Relaxed point defects in HfSc2Ge3 (Cmcm)

Each is one defect in a periodic cell, named by the atoms that it adds and removes. Nearby atoms may have rearranged, and its site needn't be the most stable one. Unless it was free, the lattice is the bulk crystal's, which may come from another functional.

One Sc vacancy (Ge30Hf10Sc19), relaxed in r2SCAN:
59
Lattice="0 -10.0598 0 -9.7424 5.0299 0 0 0 -11.4441" pbc="T T T"
Sc -5.834 -6.418 -10.488
Sc -1.937 -6.415 -10.486
Ge -7.786 -4.109 -10.492
Ge -3.89 -4.105 -10.485
Ge 0 -4.122 -10.483
Sc -7.805 -1.385 -10.486
Sc -3.908 -1.388 -10.488
Sc 0 -1.393 -10.493
Ge -5.852 0.925 -10.485
Ge -1.957 0.921 -10.492
Hf 0 -8.723 -8.596
Ge -7.784 -5.964 -8.582
Ge -3.887 -5.98 -8.578
Ge 0 -5.988 -8.565
Hf -5.843 -3.692 -8.583
Hf -1.937 -3.682 -8.563
Ge -5.855 -0.95 -8.578
Ge -1.959 -0.934 -8.582
Hf -7.805 1.348 -8.563
Hf -3.9 1.338 -8.583
Sc -5.844 -6.427 -6.673
Sc -1.948 -6.438 -6.667
Ge -7.845 -4.149 -6.65
Ge -3.899 -4.116 -6.676
Ge 0 -4.116 -6.652
Sc -7.795 -1.408 -6.667
Sc -3.899 -1.397 -6.673
Sc 0 -1.367 -6.674
Ge -5.844 0.914 -6.676
Ge -1.898 0.881 -6.65
Ge -3.894 -5.959 -4.767
Ge -7.804 -5.923 -4.761
Sc -5.839 -3.647 -4.767
Sc -1.951 -3.634 -4.761
Ge -5.849 -0.929 -4.767
Ge -1.939 -0.893 -4.761
Sc -7.791 1.396 -4.761
Sc -3.903 1.383 -4.767
Ge 0 -6.079 -4.741
Hf -5.841 -6.379 -2.869
Hf -1.959 -6.374 -2.856
Ge -7.88 -4.102 -2.932
Ge -3.903 -4.082 -2.862
Ge 0 -4.091 -2.884
Hf -7.783 -1.344 -2.856
Hf -3.901 -1.349 -2.869
Hf 0 -1.334 -2.856
Ge -5.839 0.947 -2.862
Ge -1.862 0.928 -2.932
Sc 0 -8.675 -0.95
Ge 0 -5.959 -0.971
Ge -7.779 -5.926 -0.965
Ge -3.891 -5.946 -0.957
Sc -5.849 -3.644 -0.969
Sc -1.941 -3.632 -0.973
Ge -5.851 -0.916 -0.957
Ge -1.963 -0.896 -0.965
Sc -7.801 1.398 -0.973
Sc -3.893 1.385 -0.969

One Hf vacancy (Ge30Hf9Sc20), relaxed in r2SCAN:
59
Lattice="0 -10.0598 0 -9.7424 5.0299 0 0 0 -11.4441" pbc="T T T"
Sc -5.84 -6.425 -10.477
Sc -1.949 -6.427 -10.477
Ge -3.894 -4.118 -10.491
Ge 0 -4.092 -10.457
Sc -7.794 -1.397 -10.477
Sc -3.902 -1.396 -10.477
Sc 0 -1.358 -10.497
Ge -5.848 0.912 -10.491
Ge -7.862 -4.152 -10.417
Ge -1.88 0.878 -10.417
Ge -3.891 -5.996 -8.583
Ge 0 -5.966 -8.583
Ge -7.795 -5.944 -8.583
Hf -5.813 -3.693 -8.583
Hf -1.966 -3.655 -8.583
Ge -5.851 -0.966 -8.583
Ge -1.947 -0.914 -8.583
Hf -3.929 1.337 -8.583
Hf -7.777 1.374 -8.583
Sc -5.84 -6.425 -6.69
Sc -1.949 -6.427 -6.69
Ge -7.862 -4.152 -6.749
Ge -3.894 -4.118 -6.675
Ge 0 -4.092 -6.709
Sc -7.794 -1.397 -6.69
Sc -3.902 -1.396 -6.69
Sc 0 -1.358 -6.669
Ge -5.848 0.912 -6.675
Ge -1.88 0.878 -6.749
Sc 0 -8.685 -4.76
Ge -3.885 -5.956 -4.769
Ge 0 -5.969 -4.793
Ge -7.773 -5.927 -4.769
Sc -5.838 -3.653 -4.768
Sc -1.939 -3.633 -4.783
Ge -5.858 -0.927 -4.769
Ge -1.969 -0.897 -4.769
Sc -7.803 1.397 -4.783
Sc -3.904 1.377 -4.768
Hf -5.829 -6.383 -2.861
Hf -1.928 -6.376 -2.861
Ge -7.786 -4.083 -2.861
Ge -3.884 -4.087 -2.861
Ge 0 -4.099 -2.861
Hf -3.913 -1.353 -2.861
Hf -7.814 -1.346 -2.861
Hf 0 -1.35 -2.861
Ge -5.858 0.943 -2.861
Ge -1.957 0.947 -2.861
Sc 0 -8.685 -0.962
Ge -3.885 -5.956 -0.954
Ge -7.773 -5.927 -0.954
Sc -5.838 -3.653 -0.954
Ge -5.858 -0.927 -0.954
Ge -1.969 -0.897 -0.954
Sc -3.904 1.377 -0.954
Ge 0 -5.969 -0.929
Sc -1.939 -3.633 -0.939
Sc -7.803 1.397 -0.939

One Ge vacancy (Ge29Hf10Sc20), relaxed in r2SCAN:
59
Lattice="0 -10.0598 0 -9.7424 5.0299 0 0 0 -11.4441" pbc="T T T"
Sc -5.843 -6.409 -10.493
Sc -1.948 -6.405 -10.48
Ge -7.798 -4.103 -10.486
Ge -3.892 -4.096 -10.49
Ge 0 -4.079 -10.494
Sc -7.795 -1.375 -10.48
Sc -3.9 -1.379 -10.493
Sc 0 -1.373 -10.488
Ge -5.851 0.934 -10.49
Ge -1.945 0.927 -10.486
Hf 0 -8.7 -8.569
Ge -7.791 -5.967 -8.58
Ge -3.904 -5.964 -8.584
Ge 0 -5.96 -8.582
Hf -5.852 -3.673 -8.576
Hf -1.929 -3.678 -8.578
Ge -5.838 -0.934 -8.584
Ge -1.951 -0.937 -8.58
Hf -7.813 1.352 -8.578
Hf -3.89 1.356 -8.576
Sc -5.838 -6.415 -6.673
Sc -1.942 -6.409 -6.711
Ge -7.808 -4.101 -6.668
Ge -3.901 -4.11 -6.679
Sc -7.801 -1.379 -6.711
Sc -3.904 -1.385 -6.673
Sc 0 -1.426 -6.683
Ge -5.842 0.92 -6.679
Ge -1.935 0.929 -6.668
Ge 0 -4.227 -6.64
Ge -7.794 -5.962 -4.763
Ge -3.839 -5.946 -4.76
Sc -1.927 -3.666 -4.768
Sc -5.853 -3.638 -4.76
Ge -5.903 -0.917 -4.76
Ge -1.949 -0.932 -4.763
Sc -7.815 1.364 -4.768
Sc -3.889 1.392 -4.76
Sc 0 -8.659 -4.738
Hf -5.836 -6.381 -2.865
Ge 0 -4.21 -2.932
Ge -7.802 -4.098 -2.86
Ge -3.902 -4.084 -2.863
Hf -3.906 -1.351 -2.865
Hf 0 -1.394 -2.86
Ge -5.841 0.946 -2.863
Ge -1.941 0.932 -2.86
Hf -1.933 -6.386 -2.826
Hf -7.81 -1.356 -2.826
Sc 0 -8.656 -0.974
Ge -7.792 -5.946 -0.96
Ge -3.888 -5.947 -0.964
Sc -5.853 -3.637 -0.964
Sc -1.926 -3.633 -0.97
Ge -5.855 -0.917 -0.964
Ge -1.951 -0.916 -0.96
Sc -7.816 1.396 -0.97
Sc -3.889 1.393 -0.964
Ge 0 -5.932 -0.944
